Relaxed structures from a DFT study of these cases:
- an O vacancy with added 2 H near the interface of amorphous Al2O3 on amorphous InGaZnO4
- an O vacancy near the interface of amorphous Al2O3 on amorphous InGaZnO4

They can include metastable forms and reference structures, such as a clean host or a free molecule. Learned potentials proposed many of the starting structures, and made any amorphous part.

A periodic cell (Al52Ga20H2In20O157Zn20), relaxed in r2SCAN:
271
Lattice="11 0 0 0 11 0 0 0 25.6374" pbc="T T T"
O 7.597 9.489 0.197
O 0.3 9.924 0.217
Ga 8.295 3.756 0.312
In 2.578 3.956 0.498
O 5.684 7.176 0.582
Zn 3.587 0.54 0.707
Zn 7.032 0.263 0.773
O 8.972 5.35 1.027
In 9.43 9.104 1.048
Ga 5.697 5.302 1.055
In 3.583 7.529 1.09
O 1.407 7.73 1.119
O 5.879 3.243 1.159
In 10.959 6.157 1.176
O 3.846 5.393 1.311
O 3.11 2.214 1.642
O 9.086 2.685 1.609
O 3.33 9.819 1.603
O 0.397 0.977 1.734
Zn 10.99 2.907 1.662
Zn 1.453 9.648 1.856
O 0.945 4.493 2.156
O 5.79 0.31 2.351
O 8.732 10.655 2.403
O 9.631 7.555 2.512
Ga 5.744 2.143 2.565
O 6.395 5.596 2.822
Zn 8.421 5.843 2.882
Ga 10.316 0.33 3.064
O 4.293 7.726 3.095
Ga 2.818 2.052 3.439
Zn 8.822 2.913 3.515
O 0.34 9.748 3.474
In 4.227 9.914 3.516
O 1.028 6.748 3.684
O 7.117 2.132 3.808
O 4.562 2.731 3.885
Zn 4.956 4.761 3.926
Ga 1.314 4.907 3.964
Ga 10.692 7.992 3.981
O 2.864 0.401 4.19
O 9.346 4.615 4.191
In 7.339 10.977 4.154
O 1.579 3.037 4.31
Zn 2.851 7.154 4.284
In 6.024 7.389 4.306
O 10.051 1.492 4.459
O 5.971 9.465 4.522
O 3.179 5.223 4.559
O 7.929 6.994 4.981
Zn 1.527 10.213 5.032
O 2.91 8.876 5.125
Ga 5.718 2.509 5.479
O 6.145 4.322 5.473
O 8.723 10.093 5.474
Zn 0.113 2.967 5.61
O 10.654 8.178 5.782
O 0.83 4.942 5.893
In 8.262 5.087 5.889
O 6.662 1.037 6.011
O 5.019 6.888 6.121
In 2.78 4.131 6.407
In 9.729 0.564 6.48
O 4.148 2.412 6.589
In 8.647 8.292 6.615
Zn 0.271 6.569 6.745
O 0.789 10.799 6.743
In 3.838 8.353 6.94
Zn 2.73 0.975 7.022
O 9.729 2.66 6.985
O 1.489 2.555 7.129
Zn 5.612 5.456 7.331
O 4.133 10.469 7.317
O 9.381 6.35 7.372
O 1.722 7.713 7.628
O 7.375 4.521 7.713
In 6.308 10.895 7.686
O 7.006 8.907 7.824
Ga 0.763 9.314 7.877
O 3.986 4.566 8.098
O 8.398 0.518 8.222
In 8.013 2.639 8.307
Ga 4.357 2.737 8.552
O 10.069 9.088 8.631
O 6.049 1.931 8.69
In 0.213 3.09 8.708
Zn 8.456 5.591 8.97
O 3.219 1.246 9.096
O 4.141 8.391 9.061
Ga 3.785 10.302 9.214
O 5.931 6.147 9.256
O 1.88 9.848 9.341
O 9.348 3.839 9.53
Zn 2.243 7.649 9.592
In 6.269 8.191 9.64
O 10.733 1.356 9.875
O 1.645 3.892 9.991
O 5.544 10.481 9.954
Zn 1.481 0.595 10.051
Ga 9.983 7.929 10.128
In 9.208 10.936 10.078
Ga 4.663 5.268 10.245
O 8.318 7.083 10.238
O 4.51 3.396 10.408
O 0.496 6.962 10.402
Zn 6.05 1.418 10.593
O 3.193 6.385 10.744
O 7.957 1.402 11.037
Ga 2.823 2.974 11.167
In 9.384 2.877 11.442
O 9.79 9.361 11.354
In 1.228 5.354 11.565
O 2.133 1.354 11.686
O 3.342 9.256 11.823
Zn 7.515 6.247 11.879
Ga 4.224 7.471 11.948
O 5.441 5.884 11.982
O 5.893 8.455 11.97
Zn 5.024 10.279 12.104
O 5.061 1.185 12.254
O 0.004 3.685 12.257
O 8.11 4.435 12.29
O 2.776 4.189 12.537
O 10.093 1.131 12.918
H 7.818 1.704 12.896
Ga 0.947 1.199 13.057
Ga 9.801 8.824 13.107
O 8.293 7.65 13.253
Ga 2.299 9.074 13.329
Zn 4.242 4.997 13.376
O 3.319 7.242 13.524
O 0.578 8.224 13.451
Ga 5.601 1.958 13.745
O 0.609 5.577 13.66
Ga 6.686 8.426 13.741
O 7.619 2.084 13.795
Al 7.458 4.04 13.821
O 5.702 3.769 13.934
O 1.538 10.701 13.949
Al 0.183 3.935 14.019
O 6.304 10.181 14.066
O 1.094 2.474 14.336
O 9.516 9.812 14.621
H 9.543 3.71 14.732
Al 0.684 6.936 14.667
In 9.391 0.894 14.865
O 7.472 5.41 14.98
O 3.128 9.164 15.109
O 5.775 7.529 15.225
Al 3.675 7.451 15.332
O 4.137 5.632 15.383
O 5.285 1.391 15.469
O 10.232 7.152 15.619
Al 1.974 10.374 15.68
Al 6.213 10.87 15.672
Al 5.836 5.628 15.83
O 2 6.725 15.773
O 3.073 3.354 15.897
Al 8.642 6.421 15.979
Al 1.43 2.459 16.095
O 0.628 4.202 16.071
Al 2.477 5.012 16.112
Al 9.868 8.875 16.09
O 7.854 0.259 16.235
O 2.257 0.938 16.356
O 10.55 1.844 16.412
O 8.213 8.164 16.352
O 0.487 9.609 16.409
Al 4.582 2.715 16.508
Al 9.899 3.513 16.748
O 5.778 4.025 16.769
O 5.554 9.689 16.788
Al 6.538 8.157 16.915
O 8.969 5.054 17.077
O 8.13 2.74 17.191
O 6.715 6.304 17.328
O 4.001 7.602 17.308
Al 7.336 4.258 17.584
O 2.752 10.093 17.721
Al 7.918 1.101 17.794
O 2.539 5.162 17.882
Al 4.226 9.253 17.861
O 4.277 1.896 18.01
O 1.529 2.537 18.091
Al 1.013 9.526 18.125
Al 2.633 0.984 18.2
Al 2.774 6.829 18.362
O 10.311 3.446 18.546
O 6.495 0.485 18.641
O 1.393 7.875 18.568
O 10.216 9.04 18.593
Al 1.199 4.26 18.697
O 6.777 8.434 18.692
O 9.355 0.769 18.764
Al 10.912 1.749 18.752
O 0.895 0.17 18.855
O 0.128 5.671 18.899
Al 7.238 6.726 19.123
O 7.533 4.66 19.299
Al 9.476 4.979 19.282
O 8.97 6.761 19.313
Al 10.72 7.37 19.285
Al 5.123 1.435 19.524
O 4.59 9.278 19.634
Al 9.509 10.256 19.681
Al 6.407 9.9 19.799
O 3.334 0.79 19.944
O 3.493 6.695 19.976
O 5.977 6.31 20.3
O 1.911 4.208 20.38
O 0.479 1.887 20.5
O 6.019 2.74 20.457
O 8.015 10.134 20.511
Al 1.022 0.161 20.753
Al 6.174 4.558 20.785
Al 4.897 7.695 20.764
O 2.049 9.682 20.823
O 5.599 0.279 20.891
O 9.806 4.653 20.99
O 0.119 7.413 21.012
Al 3.764 10.338 21.004
Al 2.987 5.439 21.095
O 10.466 10.368 21.107
O 6.266 8.699 21.436
Al 1.335 2.972 21.528
O 4.41 4.512 21.624
Al 6.628 1.602 21.835
Al 1.664 8.141 21.784
Al 0.092 5.745 21.867
O 3.664 8.314 21.982
O 1.877 6.28 22.177
Al 7.615 9.579 22.15
O 8.282 2.312 22.253
O 7.203 4.834 22.285
Al 8.87 4.164 22.421
O 2.729 2.423 22.514
O 1.057 0.424 22.551
O 0.512 3.991 22.67
O 3.898 10.906 22.785
Al 4.176 3.334 22.93
Al 10.63 10.228 22.898
O 7.012 0.071 23.007
O 9.089 9.059 22.996
O 5.632 2.352 23.129
O 9.803 5.92 23.112
Al 2.513 0.833 23.338
O 0.783 8.832 23.271
O 5.038 6.451 23.454
Al 4.172 7.925 23.623
Al 6.58 5.762 23.681
Al 9.296 7.446 23.781
Al 5.383 10.834 23.777
Al 8.733 1.715 23.884
O 10.03 0.532 24.178
O 9.336 3.529 24.186
O 7.585 7.163 24.171
O 5.396 9.118 24.231
Al 0.112 3.954 24.356
O 4.085 3.477 24.684
O 2.856 8.048 24.749
O 2.177 0.552 24.994
Al 5.737 2.634 25.03
Al 1.069 8.392 25.017
O 6.692 4.604 25.055
O 7.529 1.95 25.182
O 1.012 5.178 25.208
O 10.287 7.671 25.229
Al 6.588 8.231 25.195
O 5.225 0.813 25.251
O 0.6 2.591 25.351
Al 0.47 0.758 25.518

A periodic cell (Al52Ga20H2In20O157Zn20, charge +2), relaxed in r2SCAN:
271
Lattice="11 0 0 0 11 0 0 0 25.6374" pbc="T T T"
O 7.58 9.479 0.229
O 0.284 9.915 0.247
Ga 8.301 3.743 0.32
In 2.586 3.949 0.508
O 5.695 7.181 0.641
Zn 6.972 0.251 0.724
Zn 3.567 0.536 0.699
Ga 5.702 5.301 1.069
O 8.975 5.328 1.075
In 3.582 7.514 1.095
O 1.402 7.72 1.149
In 9.416 9.093 1.057
O 5.876 3.236 1.178
In 10.954 6.146 1.175
O 3.85 5.38 1.35
O 9.092 2.664 1.621
O 3.33 9.829 1.635
O 3.108 2.202 1.661
Zn 10.996 2.901 1.653
O 0.414 0.974 1.752
Zn 1.454 9.643 1.857
O 0.93 4.487 2.192
O 5.813 0.297 2.379
O 9.631 7.55 2.539
O 8.759 10.621 2.454
Ga 5.763 2.131 2.575
O 6.396 5.587 2.857
Zn 8.434 5.828 2.915
Ga 10.336 0.324 3.073
O 4.287 7.72 3.108
Ga 2.834 2.038 3.453
Zn 8.829 2.905 3.508
O 0.364 9.745 3.5
In 4.239 9.905 3.529
O 1.025 6.735 3.742
O 7.129 2.125 3.834
O 4.58 2.718 3.9
Zn 4.955 4.734 3.928
Ga 1.322 4.895 3.983
Ga 10.703 7.998 3.986
In 7.343 10.949 4.133
O 9.342 4.585 4.243
O 2.9 0.405 4.253
Zn 2.849 7.147 4.279
In 6.02 7.36 4.291
O 1.619 3.032 4.355
O 10.075 1.483 4.48
O 5.984 9.432 4.527
O 3.189 5.219 4.581
O 7.915 6.959 4.997
Zn 1.545 10.212 5.04
O 2.913 8.863 5.14
Ga 5.75 2.482 5.48
O 6.152 4.305 5.502
O 8.72 10.076 5.48
Zn 0.123 2.947 5.626
O 10.639 8.167 5.793
O 0.838 4.913 5.931
In 8.247 5.053 5.919
O 6.665 0.988 5.997
O 5.046 6.873 6.131
In 2.799 4.085 6.39
In 9.723 0.556 6.462
O 4.183 2.389 6.594
In 8.635 8.269 6.593
Zn 0.266 6.555 6.724
O 0.766 10.777 6.736
In 3.852 8.327 6.931
Zn 2.791 0.954 7.004
O 9.753 2.624 7.026
O 1.524 2.511 7.135
Zn 5.624 5.416 7.329
O 4.153 10.436 7.299
O 9.369 6.345 7.373
O 1.717 7.705 7.618
O 7.404 4.454 7.747
In 6.334 10.866 7.676
O 7.035 8.875 7.832
Ga 0.775 9.308 7.871
O 3.991 4.548 8.076
O 8.428 0.471 8.191
In 8.063 2.592 8.43
Ga 4.388 2.729 8.554
O 6.072 1.914 8.676
In 0.259 3.074 8.705
O 10.092 9.105 8.654
Zn 8.464 5.576 8.975
O 4.157 8.367 9.046
O 3.286 1.204 9.094
O 5.936 6.134 9.24
Ga 3.83 10.272 9.201
O 1.911 9.826 9.322
O 9.429 3.863 9.538
Zn 2.239 7.643 9.575
In 6.267 8.173 9.642
O 10.831 1.311 9.807
O 5.631 10.432 9.863
O 1.664 3.914 9.977
In 9.31 10.937 10.022
Zn 1.577 0.579 10.057
Ga 9.974 7.928 10.134
Ga 4.665 5.274 10.249
O 8.31 7.085 10.221
O 4.508 3.407 10.396
O 0.484 6.966 10.385
Zn 6.077 1.341 10.56
O 3.192 6.401 10.729
O 8.03 1.494 10.772
Ga 2.826 3.006 11.175
O 9.734 9.374 11.334
In 9.402 2.913 11.462
In 1.23 5.373 11.568
O 2.158 1.379 11.689
O 3.364 9.299 11.816
Zn 7.51 6.256 11.888
Ga 4.223 7.491 11.935
O 5.904 8.463 11.935
O 5.442 5.904 11.962
O 5.143 1.18 12.225
O 0.055 3.666 12.245
O 8.118 4.445 12.271
Zn 5.024 10.275 12.252
O 2.793 4.228 12.534
O 10.061 1.134 12.865
H 7.871 1.69 12.925
Ga 0.929 1.221 13.03
Ga 9.792 8.851 13.104
O 8.291 7.671 13.215
Ga 2.286 9.09 13.312
Zn 4.269 5.012 13.384
O 0.559 8.239 13.411
O 3.307 7.273 13.497
O 0.548 5.607 13.618
Ga 5.622 2.001 13.722
Ga 6.69 8.416 13.745
O 7.633 2.079 13.792
Al 7.532 4.064 13.844
O 5.756 3.799 13.905
O 1.512 10.716 13.92
Al 0.175 3.958 14.025
O 6.261 10.174 14.043
O 1.067 2.476 14.318
H 9.467 3.738 14.629
Al 0.651 6.955 14.646
O 9.497 9.827 14.615
In 9.391 0.902 14.858
O 7.473 5.463 14.961
O 3.115 9.188 15.081
O 5.762 7.549 15.204
Al 3.661 7.473 15.318
O 5.263 1.41 15.426
O 4.135 5.652 15.358
O 10.214 7.179 15.616
O 1.985 6.734 15.725
Al 1.961 10.396 15.662
Al 6.184 10.886 15.659
Al 5.835 5.648 15.818
O 3.051 3.376 15.873
O 0.58 4.215 16.012
Al 8.629 6.444 16.001
Al 1.407 2.474 16.079
Al 2.467 5.033 16.093
Al 9.852 8.899 16.109
O 7.828 0.275 16.212
O 2.243 0.959 16.337
O 8.191 8.193 16.34
O 10.52 1.867 16.373
O 0.476 9.635 16.388
Al 4.564 2.733 16.486
O 5.771 4.04 16.741
Al 9.872 3.516 16.774
O 5.535 9.703 16.776
Al 6.524 8.178 16.918
O 8.95 5.058 17.069
O 8.114 2.748 17.192
O 6.707 6.324 17.317
O 3.977 7.618 17.289
Al 7.316 4.265 17.589
O 2.74 10.113 17.7
Al 7.905 1.103 17.785
O 2.509 5.179 17.858
Al 4.209 9.267 17.858
O 4.27 1.913 17.988
O 1.503 2.553 18.072
Al 1.002 9.543 18.106
Al 2.622 1.002 18.185
Al 2.758 6.841 18.357
O 6.482 0.495 18.636
O 10.294 3.451 18.555
O 1.379 7.892 18.555
O 10.196 9.05 18.556
Al 1.194 4.271 18.709
O 6.755 8.445 18.692
O 9.347 0.773 18.751
Al 10.902 1.757 18.78
O 0.888 0.178 18.856
O 0.116 5.677 18.903
Al 7.223 6.738 19.129
O 7.517 4.679 19.299
Al 9.461 4.992 19.292
O 8.96 6.775 19.304
Al 10.712 7.381 19.279
Al 5.116 1.46 19.512
O 4.571 9.294 19.633
Al 9.496 10.256 19.67
Al 6.393 9.915 19.8
O 3.329 0.821 19.926
O 3.479 6.697 19.964
O 5.966 6.326 20.313
O 1.914 4.206 20.38
O 0.475 1.889 20.509
O 6.007 2.758 20.463
O 8.005 10.14 20.508
Al 1.012 0.157 20.757
Al 6.16 4.575 20.801
Al 4.876 7.711 20.756
O 2.063 9.697 20.841
O 5.583 0.299 20.887
O 9.792 4.667 20.997
O 0.115 7.427 21.007
Al 3.766 10.386 20.987
Al 2.977 5.449 21.099
O 10.46 10.354 21.096
O 6.241 8.719 21.442
Al 1.333 2.976 21.535
O 4.401 4.534 21.648
Al 6.616 1.617 21.839
Al 1.665 8.142 21.789
Al 0.078 5.756 21.868
O 3.647 8.261 22.001
Al 7.604 9.584 22.147
O 1.855 6.274 22.181
O 8.275 2.318 22.267
O 7.196 4.839 22.302
Al 8.866 4.167 22.431
O 2.721 2.424 22.531
O 1.036 0.424 22.558
O 0.493 3.985 22.673
O 3.888 10.902 22.782
Al 4.166 3.343 22.943
Al 10.618 10.22 22.894
O 7 0.074 23.011
O 9.075 9.06 23.002
O 5.625 2.362 23.143
O 9.801 5.921 23.128
Al 2.498 0.824 23.338
O 0.772 8.828 23.285
O 5.03 6.432 23.558
Al 4.16 7.909 23.641
Al 6.583 5.755 23.706
Al 9.289 7.449 23.788
Al 5.37 10.823 23.772
Al 8.724 1.707 23.89
O 10.021 0.523 24.195
O 9.331 3.526 24.211
O 7.585 7.158 24.198
O 5.381 9.112 24.251
Al 0.113 3.944 24.36
O 4.082 3.473 24.705
O 2.846 8.05 24.778
O 2.164 0.529 24.996
Al 5.734 2.635 25.036
Al 1.059 8.389 25.028
O 6.702 4.601 25.088
O 7.521 1.944 25.195
O 1.014 5.16 25.232
O 10.277 7.663 25.25
Al 6.573 8.219 25.21
O 5.217 0.802 25.259
O 0.603 2.582 25.363
Al 0.457 0.748 25.52

A periodic cell (Al52Ga20H2In20O157Zn20, charge +2), relaxed in r2SCAN:
271
Lattice="11 0 0 0 11 0 0 0 25.6374" pbc="T T T"
O 0.26 9.898 0.221
Ga 8.279 3.702 0.304
O 7.54 9.454 0.264
In 2.551 3.955 0.503
Zn 6.915 0.232 0.706
Zn 3.534 0.552 0.716
O 5.677 7.166 0.674
Ga 5.684 5.286 1.076
O 8.947 5.293 1.051
In 10.918 6.121 1.135
In 3.566 7.496 1.124
In 9.392 9.079 1.064
O 5.837 3.228 1.181
O 1.379 7.701 1.155
O 3.83 5.368 1.369
O 9.076 2.647 1.631
Zn 10.986 2.9 1.645
O 0.392 0.963 1.743
O 3.097 2.205 1.688
O 3.305 9.873 1.707
Zn 1.431 9.637 1.814
O 0.912 4.505 2.178
O 5.819 0.297 2.414
O 9.637 7.505 2.538
O 8.766 10.583 2.498
Ga 5.78 2.132 2.582
O 6.415 5.589 2.865
Zn 8.44 5.778 2.894
Ga 10.338 0.32 3.084
O 4.33 7.736 3.125
Ga 2.882 2.068 3.477
Zn 8.869 2.903 3.525
O 0.366 9.726 3.469
In 4.262 9.923 3.558
O 7.148 2.146 3.841
O 1.105 6.744 3.777
O 4.626 2.739 3.924
Zn 5.012 4.747 3.962
Ga 1.359 4.906 3.971
Ga 10.728 7.957 3.96
O 9.377 4.595 4.242
In 7.388 10.949 4.174
O 1.603 3.047 4.282
Zn 2.927 7.152 4.339
In 6.082 7.386 4.309
O 2.943 0.487 4.446
O 10.074 1.468 4.502
O 3.236 5.209 4.593
O 5.997 9.461 4.579
Zn 1.497 10.129 5.012
O 7.953 6.992 5.073
O 2.978 8.912 5.144
Ga 5.9 2.524 5.472
O 6.255 4.352 5.535
Zn 0.185 2.892 5.59
O 8.742 10.087 5.555
O 10.715 8.169 5.759
O 6.804 1.031 6.028
O 0.899 4.903 5.963
In 8.35 5.083 5.958
O 5.058 6.9 6.13
In 2.866 4.135 6.42
Zn 2.983 0.966 6.508
In 9.745 0.548 6.559
O 4.316 2.456 6.577
Zn 0.386 6.591 6.714
In 8.74 8.29 6.663
O 0.765 10.778 6.672
In 3.956 8.425 6.937
O 1.671 2.442 7.021
O 9.818 2.644 7.035
Zn 5.723 5.478 7.334
O 4.255 10.581 7.291
O 9.491 6.349 7.381
O 1.846 7.758 7.589
In 6.505 10.924 7.727
O 7.514 4.5 7.822
Ga 0.832 9.328 7.806
O 7.08 8.905 7.859
O 4.092 4.585 8.088
O 8.534 0.493 8.351
In 8.179 2.653 8.545
Ga 4.522 2.762 8.491
O 10.142 9.049 8.508
In 0.358 2.981 8.58
O 6.172 1.933 8.655
Zn 8.622 5.629 9.003
O 4.26 8.509 9.046
O 6.009 6.234 9.235
O 2.028 9.906 9.211
Ga 3.944 10.444 9.154
O 3.467 1.366 9.382
O 10.966 1.218 9.587
O 9.688 3.97 9.588
Zn 2.39 7.908 9.601
In 6.336 8.254 9.69
O 1.876 3.716 9.812
O 5.709 10.516 9.947
Zn 1.633 0.536 10.072
Ga 10.006 8.055 10.066
Ga 4.794 5.323 10.23
In 9.363 0.221 10.347
O 8.397 7.127 10.268
O 0.593 7.17 10.266
O 4.741 3.471 10.388
Zn 6.144 1.53 10.614
O 8.09 1.875 10.668
O 3.25 6.417 10.653
In 1.376 5.392 10.901
Ga 3.102 2.756 10.985
O 9.839 9.448 11.346
In 9.466 3.227 11.613
O 2.185 1.323 11.719
O 3.265 9.255 11.803
O 5.43 5.943 11.987
Zn 7.574 6.317 11.993
Ga 4.216 7.489 11.999
O 5.849 8.527 11.977
Zn 4.939 10.334 12.066
O 5.122 1.224 12.223
O 0.161 4.313 12.176
O 2.868 4.027 12.414
O 10.18 1.307 12.489
O 8.157 4.565 12.459
Ga 0.969 1.079 13.028
Ga 9.8 8.835 13.128
O 8.261 7.764 13.218
Al 1.371 3.922 13.373
Zn 4.367 4.897 13.365
Ga 2.233 8.995 13.35
O 3.25 7.309 13.537
O 0.455 7.99 13.508
Ga 5.848 1.898 13.736
O 7.697 2.143 13.809
Ga 6.663 8.518 13.766
O 5.77 3.729 13.945
O 1.279 10.547 13.916
Al 7.594 3.999 14.036
O 6.356 10.283 14.1
O 1.013 2.467 14.223
O 1.499 5.257 14.403
O 9.424 10.066 14.423
In 9.345 1.182 14.52
Al 0.755 6.796 14.778
H 9.115 3.674 14.992
O 7.369 5.51 15.004
O 3.066 9.265 15.071
O 5.735 7.659 15.203
O 4.136 5.705 15.31
Al 3.688 7.566 15.374
O 5.374 1.417 15.493
O 10.247 6.297 15.593
Al 1.807 10.348 15.72
Al 6.239 10.885 15.741
O 2.962 3.359 15.825
Al 5.8 5.663 15.884
Al 2.497 5.094 15.963
H 10.648 5.45 16.007
O 2.01 6.984 15.986
Al 1.238 2.48 16.088
Al 8.519 6.329 16.14
O 10.394 1.773 16.207
Al 9.387 9.607 16.16
O 2.101 0.953 16.285
O 8.315 8.155 16.257
O 0.201 9.701 16.42
O 8.001 10.885 16.431
Al 4.488 2.71 16.46
O 0.405 4.117 16.53
Al 9.683 3.353 16.789
O 5.662 4.065 16.812
O 5.5 9.726 16.801
Al 6.553 8.232 16.914
O 7.927 2.539 17.211
O 8.74 4.899 17.216
O 6.704 6.432 17.297
O 4.023 7.645 17.3
O 2.602 10.059 17.628
Al 7.184 4.04 17.701
O 2.506 5.167 17.762
Al 7.891 0.951 17.898
Al 4.138 9.298 17.852
O 4.176 1.858 17.953
O 1.385 2.445 18.118
Al 0.816 9.504 18.124
Al 2.509 0.962 18.17
Al 2.659 6.857 18.211
Al 1.072 4.263 18.426
O 1.26 7.868 18.546
O 10.067 3.289 18.615
O 6.402 0.444 18.663
O 6.794 8.495 18.691
O 10.084 9.021 18.677
O 10.987 5.621 18.821
O 0.822 0.117 18.927
O 9.32 0.7 18.856
Al 10.844 1.723 18.94
Al 7.144 6.748 19.124
Al 9.359 4.906 19.259
O 8.865 6.702 19.307
Al 10.611 7.319 19.273
O 7.359 4.609 19.351
Al 5.016 1.424 19.504
O 4.514 9.285 19.62
Al 6.334 9.89 19.84
Al 9.432 10.199 19.794
O 3.264 0.768 19.903
O 3.376 6.718 19.869
O 1.813 4.191 20.242
O 5.875 6.33 20.287
O 5.893 2.721 20.463
O 0.427 1.815 20.624
O 7.924 10.168 20.594
Al 4.767 7.69 20.713
Al 0.963 0.088 20.83
Al 6.066 4.562 20.782
O 5.498 0.275 20.907
O 2.027 9.647 20.876
O 9.707 4.638 20.986
Al 2.879 5.426 20.955
O 0.031 7.373 20.997
Al 3.716 10.367 21
O 10.411 10.302 21.189
O 6.163 8.695 21.438
Al 1.321 3.009 21.469
O 4.306 4.541 21.6
Al 6.525 1.595 21.839
Al 0.013 5.708 21.839
Al 1.603 8.074 21.772
O 3.595 8.189 22.01
O 1.804 6.222 22.114
Al 7.516 9.552 22.2
O 8.192 2.286 22.257
O 7.115 4.819 22.291
Al 8.78 4.125 22.404
O 2.675 2.408 22.5
O 1.007 0.322 22.639
O 0.471 3.975 22.639
O 3.834 10.874 22.806
Al 4.099 3.366 22.924
O 6.926 0.059 23.045
Al 10.57 10.162 22.962
O 5.561 2.378 23.143
O 9.766 5.88 23.141
O 8.999 9.03 23.051
O 0.704 8.727 23.292
Al 2.461 0.828 23.354
O 4.976 6.377 23.631
Al 4.123 7.862 23.644
Al 6.54 5.724 23.712
Al 9.255 7.408 23.796
Al 5.306 10.789 23.795
Al 8.663 1.674 23.875
O 9.958 0.499 24.221
O 9.287 3.488 24.182
O 7.547 7.119 24.212
Al 0.069 3.939 24.318
O 5.354 9.074 24.254
O 4.023 3.464 24.7
O 2.831 8.051 24.806
O 2.142 0.557 25.024
Al 5.688 2.64 25.025
Al 1.035 8.349 25.028
O 6.668 4.566 25.088
O 7.478 1.929 25.201
O 0.983 5.15 25.2
Al 6.545 8.189 25.223
O 5.178 0.79 25.271
O 10.233 7.639 25.271
O 0.553 2.585 25.351
Al 0.418 0.748 25.507
